Relaxed structures from a DFT study of an O vacancy holding one H in amorphous In-Ga-Zn oxide (In:Ga:Zn = 3:2:1)

They can include metastable forms and reference structures, such as a clean host or a free molecule. Learned potentials proposed many of the starting structures, and made any amorphous part.

A periodic cell (Ga24HIn36O101Zn12, charge +1), relaxed in r2SCAN:
174
Lattice="13.0278 0 0 0 13.0278 0 0 0 13.0278" pbc="T T T"
Ga 2.835 5.536 0.153
O 7.634 5.915 0.236
In 3.698 0.81 0.263
O 8.968 0.967 0.301
O 7.076 2.864 0.326
O 8.547 10.079 0.262
In 6.247 10.959 0.261
O 4.525 6.06 0.745
O 9.78 7.802 0.725
O 3.97 3.002 0.819
Ga 10.39 9.645 0.818
In 12.867 5.169 0.903
O 11.055 11.374 0.918
O 5.775 12.862 1.09
O 1.12 9.895 1.25
Ga 2.813 10.613 1.161
In 7.682 8.141 1.336
In 10.518 2.343 1.367
O 1.848 4.794 1.451
Zn 7.588 4.413 1.587
O 0.509 12.656 1.707
In 7.451 1.168 1.751
O 11.725 3.879 1.933
O 3.556 8.658 1.886
Ga 2.721 3.239 2.167
O 9.315 5.472 2.232
O 6.552 10.123 2.223
O 3.19 0.777 2.293
O 1.081 2.436 2.334
In 12.654 10.88 2.382
O 8.705 2.809 2.458
O 12.362 6.574 2.464
Ga 4.984 6.01 2.566
O 11.143 9.348 2.628
O 3.877 11.102 2.605
Ga 1.428 0.724 2.809
In 10.407 7.224 2.765
O 5.964 7.59 2.936
Ga 4.978 9.364 2.877
O 6.199 4.7 2.972
O 11.265 1.398 3.082
O 8.496 12.774 3.09
In 4.883 12.909 3.152
O 8.61 8.266 3.274
O 6.2 1.522 3.407
Zn 2.736 7.813 3.476
In 12.552 3.016 3.661
O 3.586 6.1 3.718
Zn 7.639 11.032 3.72
Ga 10.176 0.146 3.828
O 3.545 3.167 3.822
In 9.089 4.217 3.964
O 11.378 11.762 4.04
O 1.023 10.878 4.215
Zn 2.926 11.015 4.416
O 0.754 0.92 4.546
In 5.656 3.243 4.475
O 0.748 4.512 4.469
In 12.847 6.381 4.491
O 4.064 9.266 4.495
In 7.257 7.39 4.627
O 1.228 7.877 4.567
O 6.174 12.042 4.691
Zn 7.619 0.634 4.843
O 11.001 4.081 4.76
In 10.662 9.735 4.768
H 7.586 3.451 4.996
In 2.72 4.66 5.05
O 3.614 12.821 4.987
O 11.185 7.698 5.118
O 8.632 5.91 5.162
O 8.867 10.644 5.182
O 9.525 0.804 5.425
In 12.908 12.197 5.439
In 2.211 1.133 6.033
In 0.996 9.308 5.981
O 6.758 8.938 6.065
O 6.351 1.357 6.167
O 4.559 3.979 6.169
O 12.219 10.376 6.242
Ga 5.181 12.926 6.172
In 4.703 9.561 6.417
Ga 11.386 4.37 6.512
O 6.39 6.342 6.497
O 2.625 5.988 6.647
O 12.572 5.814 6.673
O 2.7 10.312 6.677
Ga 8.195 5.562 6.927
Zn 10.515 1.333 6.962
O 11.982 2.707 7.062
O 1.852 2.916 7.085
Zn 4.551 5.889 7.056
In 8.245 10.255 7.135
O 0.991 12.782 7.151
O 5.138 11.419 7.333
O 3.838 0.79 7.365
In 11.209 7.424 7.372
O 10.065 5.194 7.505
O 10.098 9.244 7.472
O 0.435 8.046 7.585
Zn 7.241 2.115 7.685
Ga 6.651 7.84 7.715
Ga 1.209 6.258 7.758
O 4.72 7.919 7.827
In 3.857 2.998 7.917
O 7.58 4.176 8.005
Zn 11.289 10.644 7.988
O 8.368 7.097 8.063
In 3.099 11.876 8.108
O 9.092 1.831 8.235
O 11.161 12.702 8.19
Ga 0.338 3.067 8.268
O 7.868 11.956 8.387
O 7.023 9.38 8.699
O 4.375 4.962 8.886
O 5.702 2.342 8.962
O 0.78 4.795 8.96
In 9.381 3.827 9.208
In 0.061 12.784 9.171
O 2.28 7.104 9.295
Ga 3.807 8.255 9.41
O 12.54 10.472 9.415
In 6.075 11.129 9.367
In 9.366 13.005 9.361
Zn 0.551 8.625 9.478
O 11.359 3.703 9.64
O 11.962 7.352 9.639
O 3.935 10.039 9.564
O 0.246 1.85 9.729
In 6.298 4.329 9.735
O 1.921 12.166 9.735
O 3.145 2.291 9.772
Ga 8.559 7.045 9.917
O 4.6 12.489 10.001
Ga 4.659 1.274 10.102
Ga 3.347 5.776 10.203
O 6.877 6.403 10.256
In 12.233 5.413 10.45
O 7.91 3.221 10.593
O 9.69 5.763 10.625
O 9.193 8.532 10.791
O 9.923 1.242 10.945
O 4.333 7.248 10.912
O 9.753 11.478 10.894
In 1.723 2.915 11.111
In 2.969 11.073 11.143
O 1.297 9.548 11.191
In 11.633 2.481 11.306
Zn 10.978 7.886 11.318
Ga 12.684 10.507 11.262
O 6.876 10.906 11.312
Ga 8.561 10.146 11.395
O 2.699 4.741 11.522
O 5.462 4.69 11.642
O 12.685 12.311 11.554
O 5.037 1.592 11.863
O 0.039 3.97 11.882
Ga 6.292 6.37 12.039
Ga 8.556 2.398 12.077
O 11.746 6.254 12.42
O 11.848 9.268 12.395
In 10.472 12.697 12.472
O 1.793 1.489 12.563
O 9.993 3.523 12.611
Ga 5.383 3.224 12.709
O 2.101 7.207 12.828
O 6.214 8.111 12.836
O 4.192 10.207 12.789
In 9.702 5.658 12.897
In 4.076 8.093 12.925
O 2.476 12.071 12.945
Ga 0.533 0.222 12.973
O 11.884 1.255 13.008
Zn 0.759 8.541 12.951

A periodic cell (Ga24HIn36O101Zn12, charge +1), relaxed in HSE06:
174
Lattice="13.0278 0 0 0 13.0278 0 0 0 13.0278" pbc="T T T"
Ga 2.846 5.545 0.135
In 3.655 0.81 0.26
O 8.993 1.003 0.321
O 7.072 2.835 0.31
O 7.677 5.88 0.282
O 8.566 10.088 0.266
In 6.212 10.986 0.269
O 9.781 7.818 0.74
O 3.956 2.985 0.8
O 4.533 6.05 0.751
Ga 10.411 9.648 0.779
O 11.091 11.372 0.884
In 12.895 5.198 0.953
Ga 2.829 10.592 1.144
O 5.803 12.868 1.104
O 1.126 9.893 1.226
In 7.697 8.181 1.344
In 10.516 2.378 1.377
O 1.865 4.807 1.439
Zn 7.6 4.398 1.597
O 0.522 12.672 1.696
In 7.465 1.174 1.753
O 11.766 3.873 1.924
O 3.573 8.657 1.878
Ga 2.734 3.256 2.154
O 6.556 10.113 2.199
O 3.195 0.769 2.287
O 9.374 5.484 2.259
In 12.67 10.889 2.348
O 1.104 2.455 2.372
O 8.703 2.835 2.464
O 12.359 6.572 2.53
Ga 4.995 6.018 2.569
O 11.157 9.37 2.608
O 3.892 11.103 2.579
Ga 1.437 0.735 2.808
In 10.42 7.252 2.766
Ga 4.988 9.361 2.87
O 6.202 4.706 2.973
O 5.972 7.594 2.955
O 11.27 1.427 3.079
O 8.513 12.784 3.087
In 4.892 12.917 3.134
O 8.618 8.261 3.273
O 6.204 1.529 3.397
Zn 2.748 7.814 3.477
In 12.558 3.047 3.66
O 3.595 6.106 3.72
Zn 7.65 11.045 3.728
Ga 10.191 0.167 3.816
O 3.569 3.211 3.789
In 9.105 4.239 3.972
O 11.393 11.778 4.021
O 1.035 10.866 4.199
Zn 2.946 11.025 4.389
O 0.784 0.89 4.547
In 5.654 3.252 4.457
O 0.735 4.529 4.521
In 12.848 6.403 4.534
O 4.077 9.287 4.489
In 7.274 7.378 4.62
O 1.25 7.872 4.591
In 10.674 9.77 4.723
O 6.167 12.034 4.655
Zn 7.624 0.647 4.833
O 11.005 4.071 4.761
H 7.574 3.451 4.992
In 2.724 4.663 5.03
O 3.618 12.825 4.971
O 11.212 7.763 5.133
O 8.612 5.9 5.178
O 8.875 10.614 5.2
O 9.539 0.798 5.413
In 12.924 12.179 5.409
O 6.766 8.909 6.048
In 1.027 9.335 5.959
In 2.2 1.086 6.063
O 6.329 1.316 6.148
Ga 5.169 12.895 6.147
O 4.534 3.937 6.164
O 12.223 10.367 6.222
In 4.715 9.55 6.408
Ga 11.346 4.369 6.519
O 6.368 6.318 6.483
O 2.598 5.936 6.658
O 12.477 5.855 6.709
O 2.718 10.323 6.672
Ga 8.149 5.506 6.935
Zn 10.519 1.291 6.965
O 11.949 2.718 7.104
O 1.852 2.868 7.096
Zn 4.536 5.853 7.057
O 0.94 12.773 7.14
In 8.251 10.212 7.151
O 5.157 11.397 7.315
O 3.828 0.752 7.365
In 11.347 7.592 7.361
O 9.918 4.943 7.484
O 10.107 9.265 7.545
O 0.491 8.069 7.564
Zn 7.147 2.094 7.673
Ga 6.64 7.806 7.682
Ga 1.203 6.247 7.781
O 4.704 7.909 7.799
In 3.845 2.98 7.925
O 7.47 4.116 7.986
Zn 11.303 10.696 7.976
O 8.328 7.036 8.087
In 3.14 11.844 8.129
O 9.015 1.717 8.195
O 11.154 12.719 8.222
Ga 0.347 3.059 8.252
O 7.895 11.882 8.429
O 6.968 9.354 8.66
O 0.727 4.788 8.944
O 4.371 4.941 8.896
O 5.667 2.323 8.997
In 9.341 3.62 9.08
In 0.075 12.797 9.173
O 2.283 7.09 9.287
Ga 3.814 8.243 9.39
O 12.548 10.489 9.41
In 6.085 11.107 9.367
In 9.36 12.98 9.389
Zn 0.577 8.638 9.486
O 12.024 7.362 9.606
O 3.911 10.026 9.558
O 0.201 1.861 9.716
O 11.239 3.779 9.731
In 6.294 4.326 9.748
O 1.927 12.154 9.717
O 3.112 2.268 9.769
Ga 8.538 7.102 9.939
O 4.602 12.464 9.968
Ga 4.62 1.245 10.105
Ga 3.357 5.778 10.207
O 6.921 6.354 10.323
In 12.203 5.442 10.491
O 7.946 3.287 10.593
O 9.144 8.672 10.675
O 9.82 6.096 10.821
O 9.891 1.286 10.936
O 4.335 7.252 10.888
O 9.735 11.54 10.944
In 1.704 2.915 11.104
In 2.949 11.056 11.138
Zn 10.9 7.89 11.228
O 1.279 9.564 11.195
In 11.608 2.515 11.315
Ga 12.657 10.515 11.255
O 6.849 10.934 11.333
Ga 8.541 10.204 11.414
O 2.704 4.736 11.514
O 12.687 12.316 11.55
O 5.474 4.661 11.662
O 0.042 3.955 11.843
O 4.998 1.555 11.864
Ga 8.573 2.44 12.08
Ga 6.346 6.308 12.097
O 11.805 9.252 12.338
O 1.77 1.478 12.545
O 11.855 6.257 12.504
In 10.463 12.733 12.497
O 9.991 3.559 12.646
Ga 5.378 3.182 12.704
O 2.143 7.224 12.821
O 4.202 10.182 12.773
In 4.116 8.077 12.917
O 6.24 8.059 12.854
Zn 0.758 8.53 12.922
O 2.514 12.056 12.934
Ga 0.495 0.243 12.968
O 11.864 1.272 12.999
In 9.763 5.704 12.964

A periodic cell (Ga24In36O102Zn12), relaxed in r2SCAN:
174
Lattice="13.0278 0 0 0 13.0278 0 0 0 13.0278" pbc="T T T"
Zn 0.758 8.614 0.009
Ga 2.793 5.6 0.173
O 7.605 5.959 0.185
In 3.691 0.848 0.297
O 8.949 0.983 0.3
O 7.063 2.897 0.322
O 8.525 10.163 0.254
In 6.272 11.011 0.264
O 9.796 7.916 0.653
O 4.48 6.109 0.771
O 3.979 3.026 0.855
In 12.831 5.132 0.882
Ga 10.376 9.775 0.855
O 11 11.509 1.005
O 5.777 12.908 1.11
Ga 2.819 10.677 1.179
In 7.692 8.193 1.281
O 1.14 9.951 1.327
In 10.512 2.337 1.351
O 1.822 4.811 1.454
Zn 7.546 4.456 1.567
O 0.517 12.704 1.717
In 7.449 1.223 1.767
O 3.54 8.698 1.913
O 11.702 3.873 1.956
Ga 2.72 3.278 2.187
O 9.285 5.561 2.188
O 6.536 10.181 2.231
O 3.195 0.807 2.329
O 1.093 2.454 2.363
O 8.704 2.876 2.433
O 12.402 6.603 2.382
In 12.659 10.951 2.422
Ga 4.952 6.053 2.581
O 11.151 9.434 2.621
O 3.873 11.143 2.634
In 10.441 7.308 2.659
Ga 1.435 0.739 2.852
O 6.175 4.746 2.948
O 5.929 7.636 2.919
Ga 4.967 9.422 2.887
O 11.255 1.4 3.073
O 8.482 12.832 3.108
O 8.595 8.331 3.177
In 4.895 12.95 3.178
O 6.208 1.581 3.439
Zn 2.72 7.851 3.492
In 12.553 2.997 3.668
O 3.559 6.133 3.745
Zn 7.624 11.107 3.73
O 3.536 3.221 3.843
Ga 10.165 0.169 3.854
In 9.147 4.306 3.899
O 11.379 11.797 4.121
O 1.031 10.923 4.239
In 12.809 6.363 4.416
Zn 2.928 11.048 4.449
In 5.647 3.316 4.496
O 0.724 4.505 4.533
In 7.256 7.495 4.549
O 4.072 9.286 4.519
O 0.727 0.923 4.577
O 1.189 7.869 4.565
O 11.052 4.196 4.677
O 6.138 12.049 4.699
O 11.066 7.655 4.788
In 10.685 9.771 4.798
Zn 7.625 0.801 4.865
O 3.598 12.859 5.006
In 2.696 4.696 5.091
O 7.625 3.704 5.248
O 8.727 6.167 5.231
O 8.863 10.669 5.162
O 9.515 0.888 5.417
In 12.898 12.162 5.533
In 1.085 9.256 6.028
In 2.19 1.161 6.055
O 6.794 8.931 6.054
O 6.297 1.36 6.191
O 4.502 4.029 6.209
O 12.282 10.262 6.242
Ga 5.165 12.93 6.181
O 6.319 6.309 6.396
In 4.755 9.567 6.436
Ga 11.423 4.33 6.458
Ga 7.788 5.072 6.521
O 12.338 5.97 6.613
In 10.182 6.997 6.65
O 2.498 6.056 6.672
O 2.756 10.317 6.684
Zn 10.503 1.395 6.97
O 12.052 2.709 6.985
O 1.847 2.934 7.126
Zn 4.449 5.938 7.098
In 8.316 10.274 7.134
O 10.101 9.049 7.154
O 1.04 12.753 7.165
O 9.866 4.901 7.266
O 3.816 0.797 7.393
O 5.144 11.432 7.358
Zn 7.194 2.102 7.704
Ga 0.979 6.322 7.675
Ga 6.746 7.768 7.653
O 4.806 7.896 7.837
O 0.518 8.177 7.769
In 3.846 3.001 7.948
O 8.43 7.012 8.019
Zn 11.754 9.519 8.038
O 7.438 4.147 8.065
In 3.079 11.896 8.111
O 9.035 1.842 8.236
O 11.201 12.983 8.153
Ga 0.307 3.097 8.292
O 7.902 11.932 8.39
O 7.077 9.345 8.651
O 0.663 4.886 8.887
O 4.36 4.975 8.909
O 5.666 2.325 9.005
In 9.329 3.841 9.135
In 13.021 12.729 9.131
In 9.442 12.991 9.31
O 2.422 7.149 9.377
O 12.408 10.586 9.43
In 6.094 11.109 9.353
Ga 3.969 8.238 9.461
O 11.332 3.716 9.569
O 4.029 10.021 9.619
O 0.249 1.873 9.743
O 1.884 12.135 9.733
O 3.127 2.315 9.813
In 6.269 4.327 9.778
Zn 0.875 8.37 9.778
Ga 8.617 7.065 9.871
O 4.59 12.484 10.027
Ga 4.626 1.27 10.134
O 12.216 7.481 10.083
O 6.927 6.424 10.222
Ga 3.381 5.778 10.257
In 12.126 5.458 10.453
O 9.736 5.751 10.54
O 7.91 3.263 10.608
O 9.23 8.543 10.795
O 9.903 1.249 10.936
O 9.74 11.505 10.9
O 4.449 7.218 10.99
In 1.69 2.932 11.134
In 3.014 11.123 11.148
In 11.614 2.486 11.239
Ga 12.699 10.508 11.232
O 1.351 9.622 11.265
O 6.868 10.897 11.295
Ga 8.568 10.161 11.38
O 2.665 4.768 11.556
Zn 10.985 7.932 11.556
O 12.681 12.313 11.588
O 5.435 4.731 11.659
O 5.021 1.617 11.886
O 13.023 3.997 11.851
Ga 6.264 6.455 11.969
Ga 8.553 2.39 12.056
O 11.631 6.192 12.51
O 11.889 9.387 12.507
In 10.478 12.725 12.453
O 1.785 1.53 12.603
O 9.983 3.514 12.596
Ga 5.368 3.257 12.721
O 2.096 7.277 12.812
O 6.216 8.173 12.83
O 4.206 10.252 12.822
In 9.64 5.616 12.866
Ga 0.52 0.253 12.977
O 11.884 1.3 12.981
In 4.079 8.142 12.968
O 2.492 12.115 12.955

A periodic cell (Ga24HIn36O101Zn12, charge -1), relaxed in r2SCAN:
174
Lattice="13.0278 0 0 0 13.0278 0 0 0 13.0278" pbc="T T T"
Zn 0.739 8.623 0.023
Ga 2.77 5.628 0.16
O 7.629 5.955 0.192
In 3.681 0.856 0.31
O 8.951 0.975 0.288
O 7.086 2.886 0.261
O 8.523 10.17 0.262
In 6.281 11.026 0.27
O 4.474 6.127 0.71
O 9.787 7.916 0.664
O 3.972 3.021 0.838
In 12.814 5.118 0.878
Ga 10.372 9.766 0.877
O 10.993 11.499 1.027
O 5.791 12.907 1.125
Ga 2.826 10.665 1.201
In 7.684 8.185 1.283
O 1.137 9.952 1.34
In 10.511 2.302 1.356
O 1.814 4.814 1.43
Zn 7.616 4.437 1.571
O 0.49 12.709 1.741
In 7.458 1.222 1.761
O 3.532 8.72 1.891
O 11.727 3.82 1.955
Ga 2.726 3.312 2.192
O 9.351 5.5 2.207
O 6.541 10.168 2.227
O 3.219 0.768 2.341
O 1.134 2.414 2.325
O 12.409 6.612 2.346
O 8.702 2.876 2.386
In 12.659 10.933 2.446
Ga 4.953 6.051 2.519
O 11.142 9.408 2.647
In 10.439 7.278 2.658
O 3.89 11.138 2.652
O 6.165 4.737 2.807
Ga 1.466 0.711 2.865
O 5.911 7.641 2.884
Ga 4.962 9.419 2.886
O 8.497 12.799 3.086
O 11.188 1.462 3.178
O 8.569 8.26 3.188
In 4.918 12.946 3.197
O 6.246 1.564 3.466
Zn 2.684 7.862 3.458
In 12.631 2.983 3.663
O 3.563 6.167 3.681
Zn 7.635 11.07 3.711
O 3.603 3.265 3.806
Ga 10.164 0.119 3.878
In 9.359 4.219 3.912
O 11.394 11.763 4.122
O 1.049 10.955 4.22
O 0.891 4.492 4.335
In 12.818 6.296 4.38
In 5.665 3.361 4.464
In 7.196 7.451 4.537
O 1.114 7.918 4.469
O 4.069 9.269 4.516
Zn 2.937 11.052 4.474
O 0.734 0.931 4.582
O 11.315 4.466 4.629
O 6.149 12.023 4.713
O 10.951 7.554 4.811
In 10.687 9.705 4.835
Zn 7.619 0.66 4.89
O 3.604 12.871 5.027
In 2.75 4.759 5.074
O 8.857 10.615 5.14
O 8.473 5.927 5.237
H 8.927 3.215 5.305
O 9.495 0.648 5.498
In 12.901 12.127 5.54
O 6.796 8.911 6.049
In 1.105 9.188 6.035
In 2.164 1.17 6.099
Ga 7.134 4.769 6.132
O 6.365 1.284 6.248
O 12.301 10.206 6.231
Ga 5.152 12.935 6.211
O 4.322 4.019 6.308
O 6.133 6.374 6.382
In 4.76 9.564 6.429
Ga 11.581 4.429 6.451
O 12.645 5.94 6.516
O 2.507 6.201 6.62
In 9.899 6.944 6.587
O 2.751 10.306 6.666
Zn 10.489 1.421 6.929
O 12.014 2.726 6.953
O 10.082 9.018 7.127
In 8.314 10.268 7.128
O 1.747 2.875 7.234
Zn 4.353 5.979 7.157
O 1.036 12.716 7.169
O 3.801 0.792 7.423
O 10.199 5.079 7.432
O 5.125 11.424 7.368
Ga 1.031 6.327 7.706
Ga 6.698 7.764 7.664
Zn 7.191 2.054 7.769
O 0.537 8.201 7.819
O 7.445 4.152 7.879
O 4.777 7.949 7.878
In 3.759 3.004 8.014
Zn 11.774 9.412 8.032
O 8.357 7.053 8.062
In 3.063 11.873 8.117
O 11.212 13.009 8.144
O 9.052 1.858 8.229
Ga 0.195 3.088 8.358
O 7.909 11.936 8.392
O 7.046 9.371 8.638
O 0.662 4.885 8.927
O 4.37 4.99 8.937
O 5.662 2.341 9.025
In 9.359 3.899 8.998
In 13.006 12.71 9.136
In 9.46 12.993 9.292
O 2.414 7.126 9.394
O 12.362 10.572 9.422
In 6.092 11.121 9.355
Ga 3.932 8.261 9.484
O 11.35 3.681 9.568
O 3.984 10.042 9.637
In 6.319 4.352 9.707
O 1.872 12.138 9.74
O 0.22 1.84 9.793
Zn 0.881 8.364 9.813
O 3.13 2.305 9.879
Ga 8.613 7.077 9.886
O 4.593 12.487 10.038
O 12.211 7.498 10.1
Ga 4.641 1.27 10.156
O 6.931 6.416 10.243
Ga 3.409 5.776 10.29
In 12.109 5.462 10.43
O 7.976 3.322 10.528
O 9.754 5.769 10.533
O 9.224 8.549 10.813
O 9.883 1.237 10.935
O 9.744 11.499 10.897
O 4.446 7.237 10.992
In 1.664 2.934 11.158
Ga 12.67 10.497 11.221
In 2.996 11.144 11.169
In 11.592 2.476 11.255
O 1.336 9.635 11.276
O 6.868 10.904 11.299
Ga 8.565 10.167 11.387
O 5.447 4.709 11.619
O 2.65 4.771 11.562
Zn 10.976 7.929 11.57
O 12.668 12.295 11.604
O 5.04 1.589 11.908
O 13 3.996 11.864
Ga 8.555 2.401 12.008
Ga 6.263 6.422 11.99
O 11.628 6.191 12.504
O 11.878 9.386 12.52
In 10.463 12.707 12.462
O 1.774 1.506 12.599
O 9.99 3.5 12.589
Ga 5.374 3.254 12.71
In 9.646 5.599 12.837
O 2.09 7.305 12.798
O 6.224 8.157 12.821
O 4.219 10.272 12.823
In 4.086 8.163 12.949
Ga 0.511 0.235 12.994
O 11.871 1.279 12.996
O 2.481 12.109 12.986

A periodic cell (Ga24HIn36O101Zn12, charge -1), relaxed in HSE06:
174
Lattice="13.0278 0 0 0 13.0278 0 0 0 13.0278" pbc="T T T"
Ga 2.772 5.627 0.138
O 7.089 2.855 0.235
O 7.659 5.935 0.226
In 3.647 0.859 0.303
O 8.989 1.015 0.318
O 8.54 10.163 0.269
In 6.242 11.033 0.276
O 4.47 6.12 0.706
O 9.778 7.898 0.686
O 3.965 3.008 0.826
Ga 10.394 9.739 0.839
In 12.841 5.147 0.944
O 11.026 11.471 0.992
O 5.822 12.906 1.131
Ga 2.827 10.649 1.178
In 7.693 8.216 1.284
O 1.131 9.95 1.299
In 10.509 2.34 1.359
O 1.831 4.822 1.423
Zn 7.631 4.433 1.565
O 0.502 12.709 1.719
In 7.479 1.221 1.761
O 3.534 8.709 1.887
O 11.757 3.817 1.958
Ga 2.739 3.32 2.184
O 6.535 10.155 2.205
O 3.225 0.754 2.33
O 1.154 2.421 2.341
O 9.384 5.513 2.252
O 8.701 2.894 2.397
O 12.396 6.608 2.423
In 12.665 10.929 2.416
Ga 4.951 6.055 2.512
O 11.145 9.413 2.64
O 3.897 11.132 2.619
In 10.437 7.299 2.693
Ga 1.472 0.71 2.849
O 6.147 4.725 2.763
O 5.904 7.636 2.903
Ga 4.96 9.414 2.876
O 8.515 12.804 3.093
O 11.208 1.471 3.156
O 8.559 8.272 3.186
In 4.928 12.941 3.172
O 6.25 1.559 3.45
Zn 2.689 7.852 3.464
In 12.64 2.993 3.657
O 3.567 6.158 3.68
Zn 7.649 11.072 3.719
O 3.617 3.283 3.79
Ga 10.19 0.134 3.866
In 9.362 4.23 3.926
O 11.404 11.764 4.11
O 1.059 10.943 4.175
In 5.674 3.37 4.41
O 0.884 4.493 4.365
In 12.816 6.298 4.427
Zn 2.947 11.043 4.443
In 7.199 7.461 4.528
O 1.131 7.902 4.502
O 4.08 9.288 4.513
O 0.761 0.905 4.571
O 11.312 4.425 4.653
O 6.141 12.008 4.675
O 10.923 7.565 4.84
In 10.688 9.711 4.83
Zn 7.635 0.668 4.876
O 3.612 12.857 5.007
In 2.756 4.753 5.067
O 8.446 5.946 5.249
O 8.862 10.598 5.169
H 8.874 3.258 5.314
O 9.523 0.681 5.473
In 12.934 12.096 5.495
O 6.79 8.889 6.039
In 1.117 9.177 6.049
In 2.172 1.123 6.092
Ga 7.103 4.761 6.111
O 6.378 1.222 6.246
O 12.311 10.191 6.202
Ga 5.154 12.9 6.182
O 4.299 4.005 6.314
O 6.117 6.357 6.401
In 4.76 9.553 6.427
Ga 11.562 4.432 6.472
O 12.619 5.94 6.534
O 2.486 6.164 6.628
In 9.859 6.95 6.608
O 2.751 10.302 6.665
Zn 10.502 1.373 6.947
O 11.983 2.748 7.024
O 1.008 12.702 7.148
O 1.768 2.829 7.206
Zn 4.333 5.957 7.167
O 10.077 9.007 7.155
In 8.321 10.244 7.155
O 3.802 0.764 7.405
O 10.159 5.077 7.422
O 5.128 11.405 7.353
Ga 6.682 7.748 7.646
Ga 1.017 6.314 7.714
Zn 7.141 2.033 7.763
O 0.55 8.197 7.812
O 7.417 4.12 7.854
O 4.761 7.948 7.865
In 3.769 2.986 8.006
Zn 11.786 9.417 8.02
O 8.336 7.057 8.099
In 3.081 11.858 8.114
O 9.013 1.804 8.211
O 11.195 13.016 8.202
Ga 0.262 3.072 8.325
O 7.931 11.891 8.437
O 6.995 9.369 8.607
In 9.334 3.8 8.9
O 0.645 4.856 8.914
O 4.384 4.973 8.949
O 5.653 2.338 9.05
In 13.006 12.705 9.128
In 9.449 12.996 9.331
O 2.43 7.112 9.385
O 12.343 10.584 9.418
In 6.089 11.113 9.358
Ga 3.942 8.254 9.481
O 3.969 10.034 9.639
O 11.228 3.78 9.669
In 6.33 4.364 9.708
O 1.87 12.127 9.711
O 0.183 1.865 9.773
Zn 0.912 8.36 9.808
O 3.107 2.288 9.854
Ga 8.577 7.148 9.928
O 4.588 12.478 10.007
O 12.279 7.461 10.091
Ga 4.617 1.257 10.152
Ga 3.426 5.776 10.291
O 6.943 6.402 10.288
O 8.02 3.409 10.515
In 12.142 5.463 10.501
O 9.192 8.692 10.719
O 9.837 6.087 10.755
O 9.848 1.29 10.945
O 9.723 11.576 10.945
O 4.445 7.238 10.985
In 1.656 2.926 11.143
Ga 12.644 10.5 11.214
In 2.974 11.133 11.155
In 11.571 2.508 11.257
O 1.316 9.649 11.263
O 6.843 10.936 11.321
Zn 10.924 7.905 11.438
Ga 8.55 10.238 11.408
O 2.659 4.759 11.549
O 5.466 4.687 11.631
O 12.667 12.296 11.599
O 4.999 1.571 11.905
O 13.016 3.97 11.851
Ga 8.576 2.462 12.006
Ga 6.298 6.377 12.038
O 11.836 9.348 12.46
In 10.459 12.742 12.497
O 1.76 1.492 12.573
O 9.987 3.554 12.626
O 11.732 6.2 12.58
Ga 5.373 3.225 12.706
O 2.108 7.308 12.791
O 6.232 8.118 12.841
O 4.215 10.243 12.808
In 9.71 5.673 12.913
In 4.101 8.146 12.947
Ga 0.48 0.25 12.982
O 11.859 1.295 12.981
Zn 0.723 8.61 13.009
O 2.518 12.1 12.964
